Relaxed point defects in BiTaO4 (Pnna)

Each is one defect in a periodic cell, named by the atoms that it adds and removes. Nearby atoms may have rearranged, and its site needn't be the most stable one. Unless it was free, the lattice is the bulk crystal's, which may come from another functional.

Mn in place of one Bi atom (Bi15MnO64Ta16, atomic moments summing to 3.8 μB), relaxed in r2SCAN:
96
Lattice="11.3192 0 0 5.6596 0 -9.9692 0 11.8009 0" pbc="T T T"
O 7.626 3.636 -9.94
O 13.281 3.592 -9.91
O 6.532 8.168 -9.927
O 12.192 8.212 -9.898
O 8.706 1.061 -9.558
O 14.608 1.164 -9.503
O 10.861 10.635 -9.497
O 5.446 10.738 -9.55
Mn 7.078 11.799 -9.538
Bi 12.736 0 -8.807
Ta 9.16 2.901 -8.72
Ta 14.899 2.973 -8.712
Ta 10.57 8.823 -8.715
Ta 4.99 8.894 -8.724
Bi 7.076 5.903 -8.595
Bi 12.736 5.903 -8.583
O 8.978 4.72 -7.954
O 14.608 4.759 -7.895
O 10.864 7.043 -7.886
O 5.175 7.079 -7.948
O 10.473 2.25 -7.515
O 13.312 2.303 -7.516
O 7.662 2.356 -7.457
O 12.151 9.502 -7.502
O 14.994 9.541 -7.511
O 4.811 2.349 -7.412
O 6.48 9.443 -7.441
O 9.337 9.442 -7.408
O 11.776 4.726 -7.056
O 6.127 4.769 -7.03
O 8.015 7.024 -7.019
O 13.688 7.07 -7.046
Bi 4.258 5.929 -6.368
Bi 9.886 5.864 -6.366
Ta 12.054 2.936 -6.241
Ta 6.392 2.962 -6.211
Ta 7.761 8.84 -6.213
Ta 13.418 8.867 -6.244
Bi 4.3 0.009 -6.124
Bi 9.853 11.792 -6.125
O 11.763 1.133 -5.462
O 13.711 10.666 -5.456
O 6.125 1.178 -5.379
O 8.03 10.621 -5.374
O 10.45 3.564 -5.051
O 4.808 3.639 -5.004
O 3.704 8.231 -5.048
O 9.346 8.153 -5.001
O 7.627 3.627 -4.902
O 13.283 3.571 -4.946
O 6.535 8.181 -4.883
O 12.196 8.237 -4.931
O 3.29 1.165 -4.594
O 8.941 1.157 -4.552
O 10.857 10.639 -4.587
O 5.207 10.646 -4.545
Bi 12.735 0.001 -3.925
Bi 7.076 0.001 -3.842
Ta 3.581 2.931 -3.739
Ta 9.212 2.954 -3.732
Ta 4.941 8.844 -3.737
Ta 10.571 8.868 -3.743
Bi 7.075 5.902 -3.591
Bi 12.735 5.903 -3.641
O 3.271 4.724 -2.929
O 8.974 4.757 -2.915
O 5.18 7.046 -2.907
O 10.882 7.08 -2.921
O 1.991 2.287 -2.504
O 4.846 2.256 -2.498
O 7.66 2.289 -2.497
O 10.481 2.3 -2.462
O 3.669 9.488 -2.456
O 6.483 9.523 -2.48
O 9.303 9.532 -2.492
O 12.154 9.522 -2.49
O 11.774 4.767 -2.091
O 2.369 7.029 -2.083
O 6.12 4.727 -2.041
O 8.022 7.068 -2.033
Bi 4.234 5.855 -1.373
Bi 9.91 5.943 -1.373
Ta 0.732 3.002 -1.27
Ta 2.1 8.8 -1.274
Ta 6.387 2.934 -1.224
Ta 7.762 8.867 -1.226
Bi 9.888 0.035 -1.079
Bi 4.268 11.761 -1.08
O 6.104 1.133 -0.4
O 8.056 10.661 -0.391
O 0.37 1.281 -0.345
O 2.468 10.514 -0.337
O 4.746 3.497 -0.09
O 9.403 8.292 -0.084
O 10.451 3.653 -0.048
O 3.699 8.138 -0.042

Mn in place of one Bi atom (Bi15MnO64Ta16, charge -2, atomic moments summing to 3.8 μB), relaxed in r2SCAN:
96
Lattice="11.3192 0 0 5.6596 0 -9.9692 0 11.8009 0" pbc="T T T"
O 7.622 3.601 -9.925
O 13.313 3.604 -9.898
O 12.212 8.172 -9.934
O 10.905 10.589 -9.697
O 16.737 10.706 -9.589
Mn 7.117 11.751 -9.551
O 14.618 1.153 -9.484
O 8.606 1.064 -9.307
Bi 12.667 11.77 -8.866
Ta 10.56 8.875 -8.822
Ta 9.141 2.818 -8.717
Ta 14.898 2.956 -8.674
Ta 5.007 8.882 -8.733
Bi 7.077 5.845 -8.564
Bi 12.735 5.933 -8.607
O 8.964 4.72 -7.957
O 10.885 7.06 -7.957
O 14.627 4.752 -7.88
O 5.171 7.081 -7.925
O 12.141 9.515 -7.555
O 10.484 2.268 -7.474
O 13.32 2.319 -7.501
O 9.346 9.401 -7.484
O 6.484 9.458 -7.501
O 14.998 9.542 -7.512
O 4.833 2.346 -7.377
O 7.686 2.459 -7.314
O 11.79 4.738 -7.081
O 8.042 7.038 -7.067
O 13.678 7.092 -7.07
O 6.124 4.781 -6.955
Bi 4.262 5.922 -6.35
Bi 9.9 5.9 -6.429
Ta 13.41 8.891 -6.289
Ta 12.026 2.946 -6.24
Ta 7.759 8.881 -6.232
Bi 4.338 0.02 -6.083
Bi 9.799 0 -6.119
Ta 6.37 2.944 -6.105
O 8.041 10.611 -5.483
O 13.705 10.676 -5.466
O 11.793 1.16 -5.448
O 6.089 1.204 -5.234
O 10.469 3.624 -5.012
O 13.288 3.586 -4.959
O 4.765 3.69 -4.984
O 6.492 8.128 -4.969
O 3.657 8.215 -5.048
O 9.331 8.188 -4.994
O 12.18 8.263 -4.97
O 7.577 3.68 -4.787
O 9.009 1.256 -4.622
O 5.244 10.569 -4.606
O 10.835 10.661 -4.574
O 3.326 1.135 -4.515
Bi 12.731 0.009 -3.912
Ta 4.941 8.782 -3.78
Ta 10.587 8.877 -3.762
Ta 9.205 2.932 -3.742
Ta 3.533 2.964 -3.729
Bi 7.114 5.857 -3.591
Bi 12.725 5.917 -3.636
Bi 6.904 11.746 -3.522
O 3.246 4.741 -2.916
O 8.979 4.762 -2.875
O 5.17 7.024 -2.919
O 10.891 7.088 -2.925
O 6.555 9.429 -2.57
O 7.629 2.247 -2.467
O 1.942 2.328 -2.537
O 4.803 2.334 -2.464
O 3.719 9.519 -2.469
O 9.365 9.504 -2.453
O 12.198 9.551 -2.509
O 10.449 2.308 -2.423
O 11.783 4.774 -2.072
O 2.381 7.041 -2.101
O 6.137 4.748 -2.022
O 8.058 7.051 -2.035
Bi 4.504 11.792 -1.561
Bi 4.21 5.888 -1.353
Bi 9.941 5.942 -1.359
Ta 6.382 2.977 -1.178
Ta 12.026 2.989 -1.25
Ta 2.104 8.839 -1.242
Ta 7.797 8.838 -1.241
Bi 9.892 0.044 -1.089
O 8.014 10.687 -0.474
O 0.399 1.247 -0.376
O 6.068 1.2 -0.362
O 3.731 8.046 -0.117
O 9.37 8.279 -0.057
O 2.443 10.341 -0.13
O 4.753 3.518 -0.05
O 10.462 3.643 -0.013
O 0.816 8.1 -0.021

Mn in place of one Bi atom (Bi15MnO64Ta16, charge -4, atomic moments summing to 3.8 μB), loosely relaxed in r2SCAN:
96
Lattice="11.3192 0 0 5.6596 0 -9.9692 0 11.8009 0" pbc="T T T"
O 12.189 8.144 -9.966
O 7.623 3.679 -9.888
O 6.589 8.2 -9.92
Mn 6.99 0.053 -9.797
O 13.25 3.517 -9.846
O 16.748 10.725 -9.65
O 8.683 1.111 -9.637
O 10.823 10.635 -9.513
O 14.568 1.156 -9.421
Bi 12.955 5.835 -8.962
Ta 5.019 8.993 -8.809
Bi 12.765 11.786 -8.81
Ta 9.151 2.887 -8.693
Ta 14.921 2.872 -8.701
Ta 10.592 8.792 -8.714
Bi 7.061 5.928 -8.617
O 5.141 7.05 -8.084
O 9.002 4.713 -7.943
O 14.531 4.665 -7.815
O 10.759 7.125 -7.819
O 12.161 9.512 -7.596
O 15.01 9.573 -7.588
O 10.482 2.249 -7.485
O 9.296 9.477 -7.462
O 13.346 2.274 -7.397
O 4.842 2.353 -7.366
O 7.684 2.363 -7.417
O 6.438 9.434 -7.437
O 13.738 7.113 -7.236
O 6.138 4.77 -7.039
O 7.97 7.049 -7.04
O 11.753 4.696 -6.879
Bi 4.199 5.979 -6.462
Bi 9.939 5.84 -6.367
Ta 7.783 8.856 -6.255
Ta 13.426 8.86 -6.326
Ta 12.063 2.95 -6.181
Ta 6.384 2.977 -6.184
Bi 4.248 11.799 -6.114
Bi 9.891 0.045 -6.033
O 13.719 10.642 -5.57
O 6.162 1.196 -5.36
O 8.02 10.629 -5.363
O 11.72 1.161 -5.297
O 3.704 8.217 -5.105
O 12.178 8.231 -5.06
O 4.834 3.634 -4.953
O 9.32 8.172 -5.045
O 10.429 3.547 -4.94
O 7.65 3.63 -4.881
O 6.542 8.165 -4.908
O 13.281 3.554 -4.839
O 3.354 1.184 -4.58
O 5.194 10.625 -4.579
O 10.906 10.59 -4.609
O 8.969 1.128 -4.41
Bi 7.083 0.016 -3.816
Ta 4.963 8.821 -3.797
Ta 10.573 8.764 -3.761
Ta 3.574 2.912 -3.727
Bi 12.649 11.706 -3.732
Ta 9.173 3.034 -3.636
Bi 12.72 5.872 -3.639
Bi 7.119 5.919 -3.546
O 10.911 7.036 -3.079
O 3.319 4.689 -2.871
O 5.181 7.026 -2.923
O 8.927 4.731 -2.737
O 12.211 9.417 -2.569
O 4.843 2.26 -2.452
O 7.593 2.286 -2.491
O 3.693 9.435 -2.503
O 6.474 9.529 -2.533
O 9.335 9.579 -2.526
O 1.992 2.208 -2.406
O 10.435 2.314 -2.36
O 11.855 4.667 -2.164
O 2.367 6.982 -2.062
O 8.075 7.155 -2.125
O 6.175 4.773 -1.94
Bi 10.16 0.119 -1.48
Bi 4.25 5.859 -1.339
Ta 2.153 8.783 -1.292
Ta 7.765 8.941 -1.253
Ta 6.346 2.919 -1.194
Ta 0.741 3.042 -1.232
Bi 4.265 11.756 -1.09
Bi 9.703 5.986 -0.929
O 6.087 1.135 -0.372
O 2.471 10.526 -0.431
O 7.936 10.611 -0.371
O 0.198 1.457 -0.108
O 4.726 3.496 -0.073
O 3.728 8.125 -0.089
O 9.432 8.325 -0.149
O 10.409 3.793 -0.001

Mn in place of one Bi atom (Bi15MnO64Ta16, charge -3, atomic moments summing to 4.7 μB), loosely relaxed in r2SCAN:
96
Lattice="11.3192 0 0 5.6596 0 -9.9692 0 11.8009 0" pbc="T T T"
O 10.485 3.548 -9.963
O 16.159 3.694 -9.956
O 7.7 3.61 -9.92
O 13.32 3.579 -9.917
O 16.564 10.639 -9.706
O 8.891 1.089 -9.457
O 10.798 10.619 -9.54
O 14.588 1.17 -9.374
Mn 7.013 11.753 -9.177
Ta 16.263 8.951 -8.841
Bi 12.785 11.798 -8.846
Ta 9.218 2.886 -8.677
Ta 14.911 2.921 -8.713
Ta 10.592 8.832 -8.742
Bi 12.733 5.845 -8.555
Bi 7.061 5.918 -8.612
O 5.222 7.094 -7.968
O 8.968 4.714 -7.898
O 14.599 4.757 -7.884
O 10.842 7.032 -7.907
O 12.15 9.469 -7.576
O 14.988 9.472 -7.555
O 6.509 9.587 -7.567
O 7.664 2.314 -7.461
O 10.505 2.278 -7.401
O 4.83 2.365 -7.373
O 13.33 2.368 -7.404
O 9.352 9.473 -7.422
O 8.019 7.085 -7.095
O 13.708 7.072 -7.094
O 11.785 4.737 -6.971
O 6.15 4.77 -7.037
Bi 9.898 5.873 -6.361
Bi 4.258 5.989 -6.409
Ta 7.735 8.888 -6.303
Ta 13.404 8.906 -6.252
Ta 6.39 2.96 -6.211
Bi 4.224 0.003 -6.12
Bi 9.939 0.019 -6.063
Ta 12.062 2.904 -6.128
O 13.716 10.655 -5.593
O 6.174 1.187 -5.378
O 8.034 10.641 -5.403
O 11.746 1.182 -5.254
O 3.669 8.226 -5.063
O 10.45 3.639 -4.999
O 6.479 8.191 -5.027
O 9.274 8.163 -5.025
O 12.133 8.167 -5.013
O 7.669 3.637 -4.938
O 4.872 3.668 -4.935
O 13.282 3.634 -4.845
O 3.402 1.264 -4.653
O 10.889 10.566 -4.621
O 5.184 10.656 -4.559
O 8.988 1.128 -4.472
Ta 4.944 8.845 -3.78
Ta 10.556 8.791 -3.796
Bi 7.078 11.795 -3.849
Ta 3.591 2.912 -3.745
Ta 9.197 2.98 -3.722
Bi 12.765 5.846 -3.604
Bi 7.068 5.892 -3.611
Bi 12.52 11.735 -3.475
O 5.185 7.028 -2.966
O 3.281 4.72 -2.866
O 8.945 4.754 -2.895
O 10.846 7.035 -2.945
O 12.189 9.418 -2.595
O 6.531 9.472 -2.598
O 1.976 2.229 -2.479
O 7.613 2.33 -2.541
O 3.715 9.413 -2.464
O 9.345 9.52 -2.5
O 4.812 2.29 -2.413
O 10.447 2.386 -2.42
O 2.395 7.025 -2.071
O 8.022 7.041 -2.074
O 6.131 4.741 -2.039
O 11.789 4.758 -2.043
Bi 10.142 0.082 -1.482
Bi 4.253 5.902 -1.372
Bi 9.9 5.93 -1.356
Ta 2.111 8.835 -1.267
Ta 6.385 2.939 -1.214
Ta 0.76 2.969 -1.184
Ta 7.753 8.874 -1.241
Bi 4.198 0.006 -1.078
O 2.352 10.631 -0.562
O 6.146 1.142 -0.415
O 7.905 10.551 -0.368
O 0.354 1.288 -0.334
O 9.353 8.185 -0.118
O 0.854 8.148 -0.002
O 6.447 8.149 -0.033
O 3.637 8.175 -0.019

Mn in place of one Bi atom (Bi15MnO64Ta16, charge -1, atomic moments summing to 4.7 μB), loosely relaxed in r2SCAN:
96
Lattice="11.3192 0 0 5.6596 0 -9.9692 0 11.8009 0" pbc="T T T"
O 7.657 3.605 -9.933
O 13.31 3.605 -9.93
O 6.498 8.202 -9.925
O 12.163 8.201 -9.92
O 8.889 1.096 -9.472
O 14.612 1.163 -9.523
O 10.856 10.637 -9.517
O 16.581 10.705 -9.464
Mn 7.076 0 -9.173
Bi 12.737 0 -8.846
Ta 9.207 2.899 -8.726
Ta 14.904 2.962 -8.723
Ta 10.566 8.834 -8.727
Ta 16.262 8.896 -8.729
Bi 7.077 5.9 -8.595
Bi 12.736 5.902 -8.6
O 8.957 4.725 -7.923
O 14.62 4.76 -7.92
O 10.852 7.041 -7.913
O 5.195 7.075 -7.918
O 7.666 2.308 -7.469
O 10.496 2.282 -7.462
O 13.32 2.312 -7.515
O 6.479 9.492 -7.457
O 12.144 9.493 -7.502
O 14.974 9.509 -7.456
O 4.816 2.328 -7.425
O 9.334 9.462 -7.419
O 6.126 4.75 -7.051
O 11.79 4.738 -7.057
O 8.018 7.043 -7.04
O 13.674 7.057 -7.048
Bi 4.252 5.924 -6.375
Bi 9.894 5.871 -6.373
Ta 12.062 2.945 -6.237
Ta 6.408 2.953 -6.231
Ta 7.744 8.847 -6.233
Ta 13.408 8.857 -6.24
Bi 4.278 0.001 -6.123
Bi 9.874 11.797 -6.122
O 11.776 1.147 -5.436
O 6.118 1.168 -5.389
O 8.037 10.628 -5.383
O 13.698 10.649 -5.428
O 10.462 3.601 -5.058
O 3.689 8.191 -5.053
O 4.818 3.625 -5.018
O 9.333 8.167 -5.012
O 7.638 3.633 -4.937
O 13.302 3.586 -4.945
O 6.521 8.172 -4.922
O 12.174 8.219 -4.933
O 3.299 1.158 -4.579
O 8.939 1.163 -4.57
O 5.21 10.637 -4.566
O 10.849 10.643 -4.575
Bi 7.076 -0.001 -3.853
Bi 12.734 0 -3.893
Ta 4.923 8.841 -3.752
Ta 3.586 2.942 -3.745
Ta 9.227 2.956 -3.748
Ta 10.565 8.855 -3.749
Bi 7.076 5.902 -3.598
Bi 12.736 5.902 -3.601
O 3.293 4.735 -2.925
O 8.971 4.757 -2.93
O 5.184 7.046 -2.921
O 10.862 7.068 -2.917
O 2.02 2.29 -2.521
O 4.852 2.291 -2.485
O 7.666 2.309 -2.522
O 10.503 2.333 -2.507
O 3.649 9.459 -2.501
O 6.48 9.5 -2.51
O 9.3 9.499 -2.479
O 12.126 9.52 -2.511
O 11.783 4.753 -2.062
O 2.364 7.045 -2.056
O 6.128 4.743 -2.044
O 8.016 7.053 -2.037
Bi 4.225 5.899 -1.374
Bi 9.921 5.897 -1.375
Ta 2.077 8.874 -1.25
Ta 0.754 2.928 -1.246
Ta 6.402 2.945 -1.238
Ta 7.749 8.857 -1.242
Bi 9.951 0.005 -1.061
Bi 4.203 11.791 -1.063
O 0.43 1.203 -0.46
O 2.407 10.595 -0.453
O 6.13 1.15 -0.423
O 8.027 10.647 -0.416
O 4.801 3.541 -0.052
O 10.476 3.618 -0.046
O 3.672 8.175 -0.04
O 9.348 8.252 -0.046

Mn in place of one Bi atom (Bi15MnO64Ta16, charge +1, atomic moments summing to 2.8 μB), loosely relaxed in r2SCAN:
96
Lattice="11.3192 0 0 5.6596 0 -9.9692 0 11.8009 0" pbc="T T T"
O 7.633 3.592 -9.955
O 13.3 3.586 -9.913
O 6.523 8.209 -9.943
O 12.171 8.217 -9.904
Mn 7.077 -0.001 -9.498
O 8.703 1.016 -9.476
O 14.631 1.137 -9.503
O 10.837 10.662 -9.498
O 5.45 10.783 -9.469
Bi 12.736 -0.001 -8.783
Ta 9.157 2.918 -8.701
Ta 14.905 2.946 -8.7
Ta 10.564 8.849 -8.704
Ta 4.994 8.877 -8.704
Bi 7.076 5.903 -8.585
Bi 12.736 5.902 -8.584
O 8.967 4.72 -7.943
O 14.634 4.755 -7.926
O 10.838 7.046 -7.918
O 5.185 7.079 -7.937
O 7.651 2.343 -7.458
O 10.474 2.264 -7.505
O 13.315 2.295 -7.522
O 12.151 9.511 -7.511
O 14.995 9.526 -7.499
O 4.811 2.33 -7.394
O 6.491 9.456 -7.443
O 9.339 9.461 -7.388
O 11.778 4.731 -7.055
O 6.131 4.765 -7.029
O 8.013 7.029 -7.019
O 13.684 7.063 -7.044
Bi 4.254 5.904 -6.369
Bi 9.89 5.888 -6.37
Ta 12.058 2.939 -6.24
Ta 6.399 2.958 -6.195
Ta 7.755 8.844 -6.198
Ta 13.414 8.863 -6.243
Bi 9.85 0.002 -6.122
Bi 4.303 11.798 -6.12
O 11.767 1.138 -5.467
O 13.707 10.661 -5.462
O 6.127 1.176 -5.369
O 8.028 10.622 -5.364
O 4.822 3.648 -5
O 10.474 3.566 -5.025
O 13.3 3.587 -4.959
O 9.332 8.144 -4.996
O 3.68 8.23 -5.022
O 7.645 3.621 -4.898
O 6.515 8.186 -4.882
O 12.178 8.222 -4.944
O 3.295 1.168 -4.604
O 10.853 10.635 -4.597
O 8.946 1.159 -4.539
O 5.204 10.645 -4.53
Bi 12.735 0.002 -3.928
Bi 7.077 0.001 -3.832
Ta 10.562 8.876 -3.752
Ta 3.588 2.923 -3.749
Ta 9.225 2.95 -3.723
Bi 12.736 5.903 -3.692
Ta 4.929 8.848 -3.728
Bi 7.076 5.901 -3.593
O 3.274 4.731 -2.941
O 8.974 4.754 -2.903
O 5.181 7.049 -2.895
O 10.879 7.072 -2.934
O 4.846 2.249 -2.491
O 1.999 2.286 -2.532
O 7.663 2.292 -2.491
O 6.481 9.521 -2.476
O 9.303 9.54 -2.485
O 12.142 9.524 -2.515
O 10.492 2.267 -2.442
O 3.657 9.519 -2.436
O 11.801 4.766 -2.115
O 2.345 7.032 -2.109
O 6.111 4.733 -2.035
O 8.031 7.063 -2.027
Bi 4.243 5.824 -1.384
Bi 9.901 5.975 -1.383
Ta 12.059 3.037 -1.319
Ta 2.091 8.766 -1.323
Ta 6.403 2.941 -1.218
Ta 7.746 8.86 -1.221
Bi 4.288 0.028 -1.087
Bi 9.867 11.768 -1.085
O 0.526 1.143 -0.447
O 6.111 1.139 -0.393
O 2.312 10.65 -0.434
O 8.047 10.653 -0.382
O 4.741 3.491 -0.088
O 9.408 8.299 -0.081
O 10.506 3.528 -0.044
O 3.641 8.265 -0.036

Mn in place of one Bi atom (Bi15MnO64Ta16, charge +3, atomic moments summing to 1 μB), loosely relaxed in r2SCAN:
96
Lattice="11.3192 0 0 5.6596 0 -9.9692 0 11.8009 0" pbc="T T T"
O 13.369 3.61 -9.949
O 16.165 3.59 -9.931
O 6.555 8.223 -9.933
O 12.197 8.252 -9.901
O 7.594 3.51 -9.802
O 5.496 10.745 -9.558
O 8.749 1.145 -9.529
O 14.685 1.159 -9.461
O 10.856 10.702 -9.466
Mn 7.061 0.001 -9.428
Bi 12.756 0.044 -8.78
Ta 9.309 2.986 -8.848
Ta 4.974 8.889 -8.744
Ta 10.571 8.864 -8.723
Ta 14.855 2.976 -8.634
Bi 7.048 5.872 -8.557
Bi 12.708 5.898 -8.607
O 10.793 7.016 -7.982
O 5.141 7.07 -7.989
O 14.592 4.769 -7.874
O 7.154 0.043 -7.84
O 8.854 4.581 -7.826
O 14.954 9.54 -7.574
O 13.29 2.3 -7.542
O 12.107 9.517 -7.479
O 10.354 2.252 -7.445
O 6.413 9.384 -7.392
O 9.31 9.422 -7.42
O 4.843 2.405 -7.329
O 11.754 4.702 -7.092
O 13.641 7.089 -7.054
O 6.109 4.761 -6.984
O 7.998 7.002 -7.005
Bi 9.882 5.875 -6.383
Bi 4.167 6.062 -6.364
Ta 12.045 2.946 -6.204
Ta 7.774 8.839 -6.2
Ta 13.4 8.904 -6.246
Bi 9.872 11.794 -6.162
Bi 4.341 0.052 -6.133
Ta 6.085 3.137 -5.901
O 11.791 1.129 -5.498
O 13.746 10.691 -5.483
O 6.203 1.24 -5.411
O 8.064 10.606 -5.376
O 3.73 8.254 -5.099
O 7.711 3.558 -5.005
O 10.534 3.594 -4.992
O 9.354 8.132 -4.995
O 13.319 3.553 -4.95
O 12.224 8.24 -4.898
O 4.817 3.773 -4.764
O 6.553 8.192 -4.85
O 10.891 10.627 -4.628
O 5.256 10.678 -4.584
O 3.377 1.207 -4.55
O 9.014 1.16 -4.542
Bi 7.139 0.005 -3.868
Bi 12.728 11.754 -3.938
Ta 4.924 8.92 -3.752
Ta 9.244 2.975 -3.742
Ta 10.558 8.898 -3.749
Bi 7.068 6.004 -3.634
Bi 12.694 5.953 -3.643
Ta 3.403 2.889 -3.538
O 5.177 7.095 -2.95
O 3.217 4.752 -2.868
O 8.975 4.771 -2.947
O 10.883 7.114 -2.887
O 7.668 2.296 -2.536
O 3.625 9.582 -2.503
O 6.452 9.562 -2.477
O 9.289 9.604 -2.518
O 12.133 9.597 -2.494
O 1.948 2.28 -2.434
O 4.789 2.331 -2.352
O 10.48 2.318 -2.377
O 6.133 4.779 -2.058
O 2.357 7.108 -2.138
O 8.018 7.125 -2.076
O 11.829 4.812 -2.001
Bi 4.26 5.942 -1.414
Bi 9.837 6.024 -1.375
Ta 6.471 3.001 -1.277
Ta 2.089 8.819 -1.316
Ta 11.945 3.098 -1.197
Ta 7.739 8.917 -1.236
Bi 9.872 0.003 -1.094
Bi 4.327 0.066 -1.064
O 0.535 1.154 -0.356
O 2.334 10.71 -0.375
O 8.053 10.71 -0.412
O 6.096 1.252 -0.334
O 9.418 8.298 -0.15
O 3.686 8.318 -0.11
O 4.884 3.721 -0.006
